Relaxed surfaces of Fe3Sn (P63/mmc)

Miller indices refer to the conventional cell with roughly a = 5.4 Å, c = 4.4 Å. A slab's termination, or an adsorbate's site, needn't be the most stable one. Unless it was free, the lattice is the bulk crystal's, which may come from another functional.

A (0001) slab with H added as an adsorbate (12 Fe, 1 H and 4 Sn atoms, net moment 29.4 μB), relaxed in RPBE with the first 8 atoms held:
17
Lattice="5.537 0 0 -2.7685 4.7952 0 0 0 20.8086" pbc="T T F"
Sn 0 3.197 5.539
Fe 1.29 0.745 5.973
Fe 4.247 0.745 5.973
Fe 2.769 3.305 5.973
Fe 0 1.457 8.021
Fe -1.506 4.066 8.021
Fe 1.506 4.066 8.021
Sn 2.769 1.598 8.128
Sn 0 3.197 10.141
Fe 1.252 0.723 10.306
Fe 4.285 0.723 10.306
Fe 2.768 3.35 10.306
Fe 0 1.532 12.35
Fe -1.442 4.029 12.35
Fe 1.44 4.028 12.35
Sn 2.768 1.598 12.711
H -0.001 3.196 13.119

A (0001) slab with H added as an adsorbate (12 Fe, 1 H and 4 Sn atoms, net moment 29.5 μB), relaxed in RPBE with the first 8 atoms held:
17
Lattice="5.537 0 0 -2.7685 4.7952 0 0 0 20.8086" pbc="T T F"
Sn 0 3.197 5.539
Fe 1.29 0.745 5.973
Fe 4.247 0.745 5.973
Fe 2.769 3.305 5.973
Fe 0 1.457 8.021
Fe -1.506 4.066 8.021
Fe 1.506 4.066 8.021
Sn 2.769 1.598 8.128
Sn 0 3.197 10.21
Fe 1.258 0.726 10.269
Fe 4.279 0.726 10.269
Fe 2.769 3.342 10.269
Fe 0 1.489 12.349
Fe -1.479 4.051 12.349
Fe 1.479 4.051 12.349
Sn 2.769 1.598 12.713
H 0 0 13.297

A (0001) slab (12 Fe and 4 Sn atoms, net moment 30 μB), relaxed in RPBE with the first 8 atoms held:
16
Lattice="5.537 0 0 -2.7685 4.7952 0 0 0 20.8086" pbc="T T F"
Sn 0 3.197 5.539
Fe 1.29 0.745 5.973
Fe 4.247 0.745 5.973
Fe 2.769 3.305 5.973
Fe 0 1.457 8.021
Fe -1.506 4.066 8.021
Fe 1.506 4.066 8.021
Sn 2.769 1.598 8.128
Sn 0 3.197 10.177
Fe 1.261 0.728 10.292
Fe 4.276 0.728 10.292
Fe 2.768 3.339 10.292
Fe 0 1.495 12.332
Fe -1.474 4.048 12.332
Fe 1.473 4.047 12.331
Sn 2.768 1.598 12.746
